Relaxed point defects in Tb3InSe6 (Pnnm)

Each is one defect in a periodic cell, named by the atoms that it adds and removes. Nearby atoms may have rearranged, and its site needn't be the most stable one. Unless it was free, the lattice is the bulk crystal's, which may come from another functional.

One Se vacancy (In12Se71Tb36, charge +2), loosely relaxed in r2SCAN:
119
Lattice="0 0 12.0385 14.1 0 0 0 17.33 0" pbc="T T T"
Se 6.746 1.826 0
Tb 3.539 1.866 -0.001
Tb 9.719 2.51 0.001
Se 1.626 4.42 -0.001
Tb 6.53 4.771 -0.001
Se 11.565 4.95 -0.001
Se 8.427 7.157 0
Se 2.906 8.443 -0.001
In 0.054 8.706 0.001
Se 11.406 9.014 0.001
Se 2.581 12.346 0.002
Tb 7.657 12.761 0.003
Se 12.478 12.932 0.001
Se 1.564 15.273 0.001
Tb 10.599 15.505 0.001
Se 8.497 10.732 1.89
Se 5.446 12.944 1.941
In 7.048 0.029 2.019
Se 9.764 0.346 2.006
Se 1.379 1.526 1.999
Se 4.501 3.737 2.012
Tb 13.579 3.892 2.003
Se 8.666 4.276 2.005
Tb 2.685 6.167 2.007
Se 5.507 6.66 1.975
Tb 10.62 6.788 1.989
Se 13.861 6.876 1.987
Se 0.28 10.499 2.021
Tb 11.389 11.181 1.996
Tb 0.507 13.456 2.007
Se 9.615 13.619 2.014
Se 12.735 15.817 2.007
Se 4.336 16.964 2.001
Tb 3.324 10.552 2.135
In 7.243 8.531 2.217
In 0.01 0.008 4.008
Tb 3.529 1.845 4.012
Se 6.748 1.809 4.025
Se 12.54 2.041 4.008
Tb 9.719 2.51 4.013
Se 1.617 4.398 4.004
Tb 6.503 4.747 4.006
Se 11.569 4.959 4.001
Se 2.697 8.319 4.034
In 14.072 8.664 4.023
Se 11.354 9.023 3.994
Se 5.658 10.175 3.964
Tb 7.576 12.551 4.013
Se 12.472 12.937 4.006
Tb 4.392 14.799 3.992
Se 1.567 15.29 4.007
Se 7.322 15.49 3.996
Tb 10.58 15.488 4.024
Se 8.449 7.085 4.063
Se 2.523 12.387 4.061
Se 9.749 0.335 6.018
Se 1.374 1.521 6.018
Se 4.49 3.707 6.021
Tb 13.569 3.878 6.019
Se 8.669 4.273 6.017
Tb 2.658 6.128 6.02
Se 5.478 6.607 6.016
Tb 10.675 6.819 6.021
Se 13.787 6.845 6.019
In 6.973 8.686 6.013
Se 0.259 10.483 6.021
Tb 3.526 10.486 6.018
Se 8.58 10.686 6.022
Tb 11.418 11.183 6.02
Se 5.434 13.03 6.021
Tb 0.499 13.459 6.018
Se 9.594 13.602 6.017
Se 12.733 15.818 6.02
Se 4.327 16.943 6.021
In 7.037 17.291 6.02
In 0.011 0.008 8.028
Tb 3.53 1.843 8.025
Se 6.748 1.809 8.015
Se 12.54 2.041 8.029
Tb 9.719 2.51 8.029
Se 1.616 4.397 8.033
Tb 6.503 4.748 8.029
Se 11.568 4.958 8.037
Se 8.449 7.085 7.974
Se 2.698 8.319 8.006
In 14.073 8.663 8.017
Se 11.355 9.023 8.046
Se 2.522 12.387 7.978
Tb 7.578 12.551 8.028
Se 12.471 12.938 8.034
Tb 4.392 14.799 8.043
Se 1.567 15.29 8.033
Se 7.323 15.489 8.042
Tb 10.58 15.486 8.016
Se 5.659 10.176 8.071
In 7.237 8.534 9.811
Tb 3.325 10.555 9.902
In 7.048 0.03 10.018
Se 9.764 0.346 10.029
Se 1.379 1.526 10.037
Se 4.5 3.738 10.029
Tb 13.579 3.892 10.034
Se 8.665 4.276 10.031
Tb 2.685 6.166 10.031
Se 0.28 10.498 10.019
Tb 11.388 11.18 10.044
Tb 0.507 13.457 10.032
Se 9.614 13.617 10.021
Se 12.736 15.817 10.032
Se 4.336 16.964 10.04
Se 5.507 6.659 10.059
Tb 10.619 6.788 10.05
Se 13.861 6.877 10.052
Se 5.448 12.944 10.101
Se 8.494 10.731 10.154
In 0.019 0.007 12.037
Se 12.544 2.041 12.037
Tb 4.376 14.82 12.037
Se 7.344 15.564 12.037

One Tb vacancy (In12Se72Tb35, charge -3), relaxed in r2SCAN:
119
Lattice="0 0 12.0385 14.1 0 0 0 17.33 0" pbc="T T T"
Se 8.417 7.136 -0.001
Tb 7.459 12.639 0.002
Se 9.764 0.381 2.027
Se 1.356 1.524 2.01
Se 4.481 3.723 1.993
Tb 13.562 3.876 1.997
Se 8.668 4.287 1.997
Tb 2.666 6.147 1.998
Se 5.495 6.623 2.001
Tb 10.568 6.809 2.004
Se 13.799 6.837 1.997
In 7.047 8.679 2.011
Se 0.261 10.468 2.026
Tb 3.543 10.594 1.982
Se 8.609 10.715 1.983
Tb 11.422 11.193 2.005
Se 5.466 13.031 2.026
Tb 0.583 13.456 1.956
Se 9.609 13.613 2.019
Se 12.71 15.798 2.029
In 6.989 17.288 1.971
Se 4.326 17.088 2.051
Tb 4.406 14.821 3.88
Tb 3.551 1.809 3.99
Se 6.813 1.844 4.005
Se 12.541 2.043 4.018
Tb 9.716 2.516 4.011
Se 1.602 4.398 4.012
Tb 6.507 4.754 4.005
Se 11.543 4.958 4.012
Se 8.412 7.135 4.007
Se 2.713 8.31 4.008
In 14.093 8.658 4.009
Se 11.37 9.006 4.018
Se 5.693 10.158 4.036
Se 2.554 12.375 4.015
Tb 7.541 12.556 3.993
Se 12.506 12.929 4.01
Se 1.569 15.283 4.015
Se 7.361 15.526 4.018
Tb 10.554 15.48 4.013
In 0.008 17.323 3.985
In 7.031 0.021 6.013
Se 9.772 0.36 6.016
Se 1.368 1.518 6.015
Se 4.495 3.701 6.015
Tb 13.567 3.894 6.016
Se 8.665 4.296 6.015
Tb 2.671 6.149 6.018
Se 5.495 6.607 6.015
Tb 10.558 6.819 6.018
Se 13.801 6.844 6.016
In 7.03 8.677 6.02
Se 0.289 10.475 6.019
Tb 3.537 10.54 6.017
Se 8.619 10.706 6.023
Tb 11.429 11.196 6.017
Se 5.419 13.087 6.019
Tb 0.548 13.438 6.017
Se 9.608 13.618 6.014
Se 12.735 15.81 6.016
Se 4.348 16.978 6.018
Tb 3.549 1.812 8.038
Se 6.816 1.841 8.026
Se 12.541 2.044 8.012
Tb 9.717 2.517 8.027
Se 1.6 4.399 8.021
Tb 6.507 4.753 8.024
Se 11.543 4.959 8.022
Se 8.413 7.135 8.028
Se 2.713 8.312 8.026
In 14.093 8.658 8.026
Se 11.369 9.005 8.018
Se 5.693 10.161 8.002
Se 2.553 12.375 8.022
Tb 7.54 12.558 8.047
Se 12.506 12.93 8.024
Se 1.569 15.283 8.02
Se 7.362 15.529 8.01
Tb 10.554 15.479 8.02
In 0.007 17.324 8.034
Tb 4.406 14.82 8.152
Se 9.764 0.38 10
Se 1.357 1.524 10.02
Se 4.479 3.723 10.041
Tb 13.561 3.877 10.035
Se 8.668 4.289 10.033
Tb 2.666 6.148 10.035
Se 5.495 6.623 10.025
Tb 10.568 6.809 10.033
Se 13.799 6.837 10.036
In 7.047 8.68 10.031
Se 0.257 10.469 10.009
Tb 11.423 11.194 10.026
Se 5.465 13.035 10.014
Se 9.609 13.613 10.009
Se 12.708 15.797 10.002
Se 4.327 17.09 9.98
Tb 3.547 10.598 10.052
Se 8.609 10.717 10.061
Tb 0.581 13.456 10.078
In 6.99 17.288 10.059
Tb 3.547 1.755 12.033
Se 6.793 1.847 12.035
Se 12.564 1.99 12.035
Tb 9.725 2.483 12.035
Se 1.602 4.374 12.035
Tb 6.507 4.759 12.034
Se 11.543 4.928 12.036
Se 2.715 8.292 12.036
In 0.01 8.679 12.035
Se 11.382 9.004 12.037
Se 5.68 10.172 12.037
Se 2.47 12.259 12.037
Se 12.483 12.935 12.036
Se 1.653 15.262 12.036
Tb 10.533 15.492 12.036
Se 7.549 15.56 12.034
In 0.034 17.229 12.027

One Tb vacancy (In12Se72Tb35, charge -2, atomic moments summing to 0.7 μB), loosely relaxed in r2SCAN:
119
Lattice="0 0 12.0385 14.1 0 0 0 17.33 0" pbc="T T T"
Tb 9.727 2.482 0.002
Se 11.383 9.014 -0.001
Se 5.663 10.175 0
Se 2.439 12.221 -0.001
Tb 7.465 12.637 0.001
Se 12.481 12.936 -0.001
Se 1.66 15.215 0.001
Se 9.767 0.374 2.036
Se 1.358 1.515 1.999
Se 4.486 3.726 1.993
Tb 13.559 3.87 1.994
Se 8.672 4.288 1.997
Tb 2.67 6.141 2.002
Se 5.495 6.626 2.003
Tb 10.572 6.805 2.001
Se 13.8 6.841 2
In 7.059 8.669 2.01
Se 0.282 10.474 2.008
Tb 3.561 10.54 2.014
Se 8.597 10.72 1.987
Tb 11.41 11.199 2.007
Se 5.448 13.062 2
Tb 0.558 13.465 1.981
Se 9.604 13.615 2.019
Se 12.722 15.807 2.017
In 6.988 17.289 1.963
Se 4.324 17.091 2.051
Tb 4.399 14.84 3.884
In 0.009 -0.001 3.995
Tb 3.556 1.814 3.989
Se 6.812 1.831 4.002
Se 12.537 2.041 4.016
Tb 9.713 2.516 4.015
Se 1.599 4.391 4.006
Tb 6.512 4.751 4.004
Se 11.547 4.958 4.008
Se 8.418 7.141 4.006
Se 2.713 8.308 4.01
In -0.001 8.657 4.01
Se 11.379 9.013 4.011
Se 5.692 10.164 4.035
Se 2.554 12.364 4.003
Tb 7.527 12.563 3.992
Se 12.502 12.93 4.012
Se 1.566 15.282 4.023
Se 7.353 15.527 4.012
Tb 10.555 15.483 4.01
In 7.028 0.02 6.019
Se 9.768 0.348 6.011
Se 1.368 1.52 6.015
Se 4.499 3.705 6.016
Tb 13.564 3.891 6.016
Se 8.667 4.299 6.014
Tb 2.673 6.138 6.017
Se 5.496 6.61 6.014
Tb 10.568 6.812 6.016
Se 13.801 6.847 6.016
In 7.045 8.668 6.021
Se 0.29 10.479 6.019
Tb 3.535 10.534 6.017
Se 8.609 10.715 6.023
Tb 11.422 11.199 6.017
Se 5.405 13.099 6.018
Tb 0.544 13.439 6.02
Se 9.599 13.624 6.015
Se 12.733 15.808 6.016
Se 4.344 16.986 6.016
In 0.011 0 8.026
Tb 3.555 1.814 8.04
Se 6.815 1.838 8.03
Se 12.538 2.042 8.013
Tb 9.715 2.516 8.019
Se 1.6 4.392 8.023
Tb 6.512 4.755 8.023
Se 11.546 4.958 8.024
Se 8.419 7.14 8.026
Se 2.717 8.308 8.019
In 0.003 8.658 8.024
Se 11.384 9.015 8.027
Se 5.694 10.168 8.004
Se 2.554 12.367 8.031
Tb 7.53 12.563 8.049
Se 12.5 12.932 8.024
Se 1.567 15.284 8.015
Se 7.355 15.525 8.021
Tb 10.553 15.485 8.017
Tb 4.4 14.84 8.149
Se 9.767 0.379 9.996
Se 1.36 1.518 10.029
Se 4.486 3.727 10.04
Tb 13.56 3.871 10.037
Se 8.673 4.286 10.032
Tb 2.67 6.141 10.03
Se 5.496 6.627 10.025
Tb 10.572 6.804 10.034
Se 13.801 6.841 10.031
In 7.06 8.67 10.03
Se 0.288 10.48 10.03
Tb 3.562 10.545 10.018
Tb 11.411 11.201 10.03
Se 5.446 13.062 10.039
Se 9.605 13.615 10.01
Se 12.721 15.807 10.014
Se 4.325 17.092 9.984
Se 8.597 10.723 10.059
Tb 0.557 13.469 10.057
In 6.99 17.293 10.064
Tb 3.561 1.763 12.034
Se 6.797 1.852 12.033
Se 12.564 1.985 12.033
Se 1.6 4.385 12.034
Tb 6.513 4.761 12.034
Se 11.549 4.93 12.036
Se 8.42 7.138 12.036
Se 2.714 8.302 12.034
In 0.001 8.663 12.035
Se 7.537 15.549 12.032
Tb 10.529 15.5 12.034
In 0.052 17.233 12.028

One In vacancy (In11Se72Tb36, charge -3), loosely relaxed in r2SCAN:
119
Lattice="0 0 12.0385 14.1 0 0 0 17.33 0" pbc="T T T"
Tb 3.372 1.722 -0.001
Se 6.774 1.814 0
Tb 9.847 2.525 0.002
Se 11.55 5.007 -0.001
Se 8.406 7.143 0
In -0.001 8.666 -0.001
Se 11.381 9.039 0.001
Se 5.695 10.187 -0.001
Se 2.552 12.323 -0.001
Tb 7.598 12.604 0.002
Se 12.52 12.97 0
Se 1.55 15.409 0.003
Se 7.323 15.517 0
Tb 10.732 15.608 0.002
In 7.049 0.001 1.99
Se 9.756 0.355 2.015
Se 4.475 3.694 1.982
Tb 13.52 3.792 1.953
Se 8.662 4.28 2.001
Tb 2.656 6.114 2
Se 5.486 6.611 1.998
Tb 10.581 6.812 2.005
Se 13.805 6.839 2
In 7.051 8.665 2.004
Se 0.297 10.492 2.002
Tb 3.521 10.522 2.004
Se 8.617 10.72 2.006
Tb 11.447 11.217 2.001
Se 5.438 13.049 2.005
Tb 0.582 13.54 1.957
Se 9.628 13.639 1.981
Se 4.342 16.973 2.018
Se 1.385 1.548 2.063
Se 12.713 15.784 2.067
In 0.003 0.001 3.805
Se 6.766 1.822 4.013
Tb 3.453 1.869 4.014
Se 12.521 2.033 4.036
Tb 9.713 2.508 4.006
Se 1.587 4.433 4.023
Tb 6.495 4.753 4
Se 11.536 4.958 4.01
Se 8.407 7.14 4.013
Se 2.723 8.316 4
In 0 8.666 3.999
Se 11.379 9.015 4.003
Se 5.695 10.189 4.013
Se 2.566 12.372 4.013
Tb 7.605 12.579 4.006
Se 12.513 12.896 4.027
Tb 4.388 14.821 4.005
Se 1.581 15.297 4.044
Se 7.332 15.508 4.011
Tb 10.649 15.462 4.017
In 7.051 0 6.018
Se 9.759 0.35 6.016
Se 1.348 1.507 6.017
Se 4.483 3.73 6.019
Tb 13.57 3.882 6.018
Se 8.646 4.278 6.016
Tb 2.662 6.155 6.018
Se 5.49 6.622 6.015
Tb 10.576 6.803 6.018
Se 13.793 6.857 6.018
In 7.051 8.665 6.018
Se 0.307 10.473 6.019
Tb 3.524 10.527 6.019
Se 8.611 10.708 6.023
Tb 11.439 11.175 6.019
Se 5.455 13.051 6.021
Tb 0.53 13.448 6.02
Se 9.618 13.6 6.018
Se 12.752 15.823 6.02
Se 4.343 16.981 6.022
Se 6.769 1.821 8.026
Tb 3.453 1.867 8.022
Se 12.522 2.032 7.996
Tb 9.714 2.507 8.032
Se 1.587 4.433 8.01
Tb 6.496 4.752 8.032
Se 11.535 4.957 8.025
Se 8.407 7.14 8.024
Se 2.722 8.315 8.035
In 0.001 8.665 8.038
Se 11.379 9.014 8.037
Se 5.695 10.189 8.024
Se 2.565 12.372 8.027
Tb 7.606 12.578 8.037
Se 12.513 12.897 8.015
Tb 4.388 14.821 8.032
Se 1.58 15.297 8.001
Se 7.334 15.509 8.026
Tb 10.648 15.462 8.023
In -0.001 -0.001 8.241
In 7.05 -0.001 10.049
Se 9.757 0.356 10.021
Se 1.387 1.548 9.972
Se 8.663 4.279 10.033
Tb 2.655 6.112 10.036
Se 5.485 6.61 10.032
Tb 10.58 6.809 10.033
Se 13.804 6.838 10.035
In 7.051 8.664 10.032
Se 0.296 10.492 10.037
Tb 3.52 10.519 10.031
Se 8.616 10.719 10.039
Tb 11.445 11.215 10.038
Se 5.439 13.048 10.036
Se 12.715 15.781 9.975
Se 4.343 16.974 10.022
Se 4.474 3.692 10.057
Tb 13.519 3.791 10.081
Tb 0.582 13.538 10.083
Se 9.628 13.637 10.055
Se 12.552 1.92 12.033
Se 1.582 4.36 12.037
Tb 6.504 4.727 12.035
Se 2.718 8.291 12.035
Tb 4.256 14.804 12.036

One interstitial Se atom (In12Se73Tb36, charge -2), loosely relaxed in r2SCAN:
121
Lattice="0 0 12.0385 14.1 0 0 0 17.33 0" pbc="T T T"
In 0.112 0.085 0.002
Tb 9.672 2.507 0
Se 1.196 4.448 -0.001
Se 11.467 4.958 0.001
Se 8.495 7.256 0.001
Se 2.685 8.421 0.001
In 0.004 8.703 0.001
Se 11.408 9.062 0.001
Se 5.724 10.152 0.001
Se 2.586 12.395 0
Tb 7.6 12.566 0.001
Se 12.523 12.97 0
Se 1.568 15.294 0.001
Tb 10.599 15.528 -0.001
In 6.995 0.041 1.992
Se 9.733 0.329 1.987
Se 1.326 1.538 2.01
Tb 13.441 3.877 2.032
Se 8.679 4.278 2.046
Tb 2.607 6.138 2.042
Tb 10.596 6.833 2.023
Se 13.752 6.891 2.022
Se 0.293 10.519 2.02
Tb 3.552 10.507 1.989
Se 8.64 10.724 2.018
Tb 11.46 11.21 2.002
Se 5.469 13.025 1.993
Tb 0.564 13.447 2.006
Se 9.632 13.629 1.98
Se 12.749 15.817 2.006
Se 4.33 16.92 2.04
In 7.087 8.687 2.104
Se 5.576 6.671 2.204
Se 4.464 3.566 2.46
Se 12.481 2.007 4.029
Tb 9.698 2.481 4.018
Se 1.479 4.387 4.04
Se 11.525 4.958 4.027
Se 2.71 8.322 4.03
In 0.008 8.689 4.018
Se 11.393 9.065 4.011
Se 5.697 10.203 4.035
Se 2.577 12.37 4.011
Tb 7.612 12.557 4.021
Se 12.512 12.958 4.015
Tb 4.411 14.783 3.993
Se 1.583 15.296 4.009
Se 7.378 15.47 3.985
Tb 10.594 15.467 4.005
In 14.069 17.315 3.988
Tb 3.467 1.65 4.083
Se 6.844 1.745 4.068
Tb 6.497 4.724 4.067
Se 8.487 7.136 4.073
Se 9.83 0.282 6.016
Se 1.278 1.475 6.017
Se 4.44 3.625 6.019
Tb 13.502 3.901 6.017
Se 8.675 4.243 6.016
Tb 2.637 6.074 6.021
Se 5.461 6.594 6.016
Tb 10.638 6.862 6.022
Se 13.782 6.881 6.019
In 7.061 8.624 6.029
Se 0.291 10.516 6.02
Tb 3.531 10.501 6.02
Se 8.619 10.694 6.023
Tb 11.441 11.199 6.018
Se 5.471 13.041 6.019
Tb 0.57 13.443 6.019
Se 9.634 13.604 6.016
Se 12.763 15.777 6.019
Se 4.379 16.89 6.019
In 7.137 17.228 6.016
Tb 3.46 1.645 7.953
Se 6.849 1.742 7.966
Se 12.48 2.01 8.004
Tb 9.698 2.48 8.019
Se 1.481 4.384 7.998
Tb 6.495 4.721 7.966
Se 11.526 4.96 8.012
Se 8.489 7.134 7.97
Se 2.71 8.323 8.005
In 0.007 8.689 8.02
Se 11.392 9.065 8.029
Se 5.696 10.202 8.008
Se 2.577 12.37 8.029
Tb 7.611 12.557 8.021
Se 12.512 12.957 8.024
Tb 4.412 14.781 8.041
Se 1.585 15.297 8.03
Se 7.377 15.47 8.048
Tb 10.593 15.467 8.031
In 14.065 17.314 8.048
Se 4.47 3.557 9.575
Se 5.575 6.672 9.827
In 6.994 0.042 10.042
Se 9.733 0.329 10.045
Se 1.327 1.536 10.029
Tb 13.443 3.874 10.005
Se 8.679 4.277 9.987
Tb 2.6 6.145 9.997
Tb 10.597 6.832 10.022
Se 13.751 6.89 10.016
In 7.09 8.684 9.95
Se 0.292 10.519 10.021
Se 8.64 10.725 10.028
Tb 11.459 11.21 10.036
Se 5.469 13.025 10.047
Tb 0.563 13.448 10.033
Se 12.748 15.816 10.032
Se 4.33 16.918 9.997
Tb 3.552 10.505 10.05
Se 9.632 13.629 10.052
Se 6.7 1.918 12.037
Se 12.459 1.994 12.036
Tb 3.459 2.52 12.035
Tb 6.724 4.98 12.034
Se 4.05 5.2 12.033
Tb 4.392 14.84 12.036
Se 7.333 15.537 12.036

One interstitial Se atom (In12Se73Tb36, charge -1, atomic moments summing to 0.8 μB), loosely relaxed in r2SCAN:
121
Lattice="0 0 12.0385 14.1 0 0 0 17.33 0" pbc="T T T"
In 0.062 0.049 0.009
Se 6.714 1.936 0.003
Se 12.471 2.001 0.002
Tb 3.542 2.158 0.017
Se 1.252 4.395 0.001
Se 2.713 8.337 0.001
In 0.022 8.69 -0.001
Se 11.433 9.068 0
Se 2.578 12.384 0
Tb 7.594 12.574 0.002
Se 12.515 12.963 0.002
Tb 4.384 14.842 -0.001
Se 1.565 15.29 0.004
Se 7.323 15.544 0.001
Tb 10.579 15.521 0.002
In 7.013 0.05 1.994
Se 9.741 0.341 1.996
Se 1.315 1.525 2.008
Tb 13.451 3.886 2.027
Se 8.709 4.284 2.047
Tb 2.628 6.101 1.992
Tb 10.612 6.845 2.017
Se 13.768 6.878 2.011
Se 0.312 10.503 2.015
Tb 3.535 10.505 1.996
Se 8.625 10.732 2.021
Tb 11.451 11.205 2.004
Se 5.456 13.05 1.997
Tb 0.562 13.439 2.007
Se 9.621 13.637 1.99
Se 12.738 15.807 2.007
Se 4.324 16.983 2.015
Se 5.557 6.652 2.088
In 7.056 8.703 2.088
Se 4.439 3.602 2.479
Se 12.486 2.018 4.027
Tb 9.708 2.493 4.025
Se 1.476 4.393 4.031
Se 11.526 4.967 4.029
Se 8.454 7.15 4.039
Se 2.72 8.289 4.006
In 0.014 8.674 4.011
Se 11.394 9.055 4.012
Se 5.688 10.208 4.028
Se 2.575 12.375 4.012
Tb 7.601 12.574 4.02
Se 12.512 12.95 4.015
Tb 4.401 14.804 4
Se 1.579 15.302 4.011
Se 7.349 15.5 3.991
Tb 10.583 15.471 4.01
In 14.041 17.301 3.991
Tb 3.403 1.681 4.098
Se 6.833 1.783 4.05
Tb 6.504 4.749 4.057
Se 9.804 0.297 6.016
Se 1.257 1.482 6.026
Se 4.439 3.647 6.025
Tb 13.502 3.911 6.02
Se 8.67 4.268 6.012
Tb 2.634 6.081 6.019
Se 5.463 6.616 6.006
Tb 10.612 6.856 6.019
Se 13.785 6.881 6.021
In 7.065 8.643 6.014
Se 0.308 10.499 6.019
Tb 3.511 10.493 6.017
Se 8.616 10.711 6.02
Tb 11.443 11.195 6.018
Se 5.454 13.057 6.019
Tb 0.568 13.439 6.021
Se 9.625 13.619 6.018
Se 12.752 15.781 6.022
Se 4.351 16.93 6.023
In 7.101 17.275 6.018
Tb 3.408 1.696 7.951
Se 6.828 1.782 7.986
Se 12.486 2.018 8.016
Tb 9.707 2.491 8.002
Se 1.49 4.389 8.014
Tb 6.509 4.757 7.961
Se 11.531 4.968 8.002
Se 8.459 7.153 7.987
Se 2.719 8.292 8.026
In 0.013 8.676 8.026
Se 11.393 9.057 8.025
Se 5.689 10.211 8.005
Se 2.575 12.374 8.025
Tb 7.602 12.576 8.019
Se 12.513 12.95 8.024
Tb 4.4 14.804 8.038
Se 1.578 15.299 8.035
Se 7.349 15.502 8.045
Tb 10.584 15.475 8.031
In 14.052 17.307 8.069
Se 4.473 3.604 9.582
Se 5.561 6.664 9.921
In 7.06 8.709 9.941
In 7.007 0.052 10.047
Se 9.736 0.343 10.036
Se 1.319 1.526 10.042
Tb 13.454 3.884 10.016
Se 8.717 4.285 9.975
Tb 10.617 6.847 10.018
Se 13.771 6.876 10.024
Se 0.313 10.505 10.025
Tb 3.536 10.505 10.039
Se 8.628 10.736 10.022
Tb 11.453 11.205 10.035
Se 5.457 13.05 10.043
Tb 0.561 13.439 10.035
Se 9.622 13.639 10.046
Se 12.737 15.807 10.038
Se 4.321 16.979 10.026
Tb 2.627 6.114 10.055
Tb 9.707 2.494 12.037
Se 4.194 4.827 12.029
Tb 6.869 5.01 12.019
Se 11.482 4.963 12.036
Se 8.54 7.303 12.032
Se 5.706 10.174 12.037

One interstitial Tb atom (In12Se72Tb37, charge +3), loosely relaxed in r2SCAN:
121
Lattice="0 0 12.0385 14.1 0 0 0 17.33 0" pbc="T T T"
In 14.089 0.013 0.001
Tb 3.49 1.825 0.001
Se 6.764 1.767 0
Se 12.523 2.045 0
Tb 9.715 2.473 0.002
Se 1.587 4.383 -0.001
Tb 6.545 4.569 0.001
Se 11.505 4.957 0
Se 8.235 7.197 0.003
Tb 5.459 7.917 0.001
Se 2.746 8.271 0.002
In 13.916 8.689 -0.001
Se 11.261 8.999 0.001
Se 2.516 12.424 0
Tb 7.605 12.686 0.001
Se 12.495 12.939 0
Se 1.557 15.317 0.001
Tb 10.6 15.502 0.002
Se 9.764 0.338 2.004
Se 1.352 1.528 2.007
Se 4.487 3.72 2.004
Tb 13.542 3.876 2.008
Se 8.647 4.263 2.003
Tb 10.588 6.759 2.022
Se 13.806 6.859 1.989
Se 0.304 10.47 1.981
Tb 3.443 10.659 2.038
Se 8.605 10.779 1.999
Tb 11.435 11.212 2.013
Se 5.437 13.12 2.031
Tb 0.52 13.476 2.004
Se 9.615 13.637 1.996
Se 12.734 15.819 2.01
Se 4.329 17 2.01
In 7.049 17.301 2.021
Tb 2.583 6.097 2.056
Se 5.511 6.58 2.279
In 7.313 8.667 2.546
Tb 3.501 1.815 4.011
Se 6.765 1.779 4.016
Se 12.533 2.035 4.013
Tb 9.731 2.462 4.008
Se 1.586 4.381 4.03
Se 11.557 4.953 4.004
Se 2.718 8.319 4.006
In 0.003 8.678 4.008
Se 11.377 9.017 3.991
Se 5.665 10.238 4.02
Se 2.529 12.398 4.043
Tb 7.593 12.605 4.034
Se 12.493 12.937 4.013
Tb 4.379 14.846 4.025
Se 1.565 15.302 4.012
Se 7.353 15.512 4.024
Tb 10.587 15.479 4.018
In 14.093 17.327 4.015
Tb 6.542 4.624 4.093
Se 8.489 6.999 4.123
Se 9.776 0.335 6.017
Se 1.357 1.517 6.019
Se 4.472 3.692 6.021
Tb 13.552 3.876 6.02
Se 8.698 4.222 6.019
Tb 2.66 6.155 6.02
Se 5.504 6.585 6.017
Tb 10.757 6.859 6.021
Se 13.812 6.856 6.02
In 6.953 8.703 6.017
Se 0.277 10.483 6.02
Tb 3.441 10.51 6.017
Se 8.596 10.679 6.021
Tb 11.433 11.182 6.019
Se 5.428 13.056 6.019
Tb 0.519 13.466 6.019
Se 9.615 13.593 6.017
Se 12.736 15.811 6.02
Se 4.333 16.995 6.02
In 7.06 17.307 6.02
Tb 6.54 4.623 7.945
Se 8.488 7 7.918
Tb 3.501 1.816 8.028
Se 6.765 1.78 8.025
Se 12.533 2.037 8.024
Tb 9.731 2.463 8.037
Se 1.587 4.38 8.008
Se 11.555 4.955 8.035
Se 2.72 8.321 8.032
In 0.003 8.679 8.031
Se 11.377 9.016 8.048
Se 5.664 10.24 8.014
Se 2.529 12.399 7.994
Tb 7.593 12.606 8.007
Se 12.493 12.937 8.026
Tb 4.379 14.847 8.01
Se 1.564 15.303 8.028
Se 7.354 15.511 8.012
Tb 10.587 15.481 8.021
In 14.091 17.328 8.025
In 7.307 8.671 9.489
Se 5.511 6.578 9.758
Se 9.764 0.336 10.033
Se 1.352 1.528 10.031
Se 4.487 3.721 10.039
Tb 13.541 3.876 10.032
Se 8.646 4.264 10.034
Tb 2.58 6.099 9.983
Tb 10.584 6.76 10.023
Se 13.807 6.859 10.048
Tb 3.442 10.66 9.995
Se 8.603 10.779 10.044
Tb 11.434 11.212 10.025
Se 5.436 13.122 10.008
Tb 0.52 13.476 10.034
Se 9.615 13.637 10.038
Se 12.734 15.819 10.03
Se 4.33 17.001 10.03
In 7.049 17.301 10.016
Se 0.303 10.472 10.058
Se 5.608 10.532 12.036
Tb 4.371 14.854 12.037
Se 7.336 15.539 12.037
